Relaxed crystal structures

Zn2Sn2AsP3 (C2), relaxed in r2SCAN+rVV10:
{"group": "C2", "cell": {"a": 12.734, "b": 5.675, "c": 5.688, "beta": 116.54}, "sites": [["Zn", "4c", 0.1293, 0, 0.8693], ["Sn", "4c", 0.1256, 0.5119, 0.3788], ["As", "2a", 0, 0.2278, 0], ["P", "2b", 0, 0.78, 0.5], ["P", "4c", 0.2501, 0.2583, 0.7699]]}

Sc2TlP (P63/mmc), relaxed in r2SCAN+rVV10:
{"group": "P6_3/mmc", "cell": {"a": 3.655, "c": 15.091}, "sites": [["Sc", "4f", "1/3", "2/3", 0.0981], ["Tl", "2d", "1/3", "2/3", 0.75], ["P", "2a", 0, 0, 0]]}
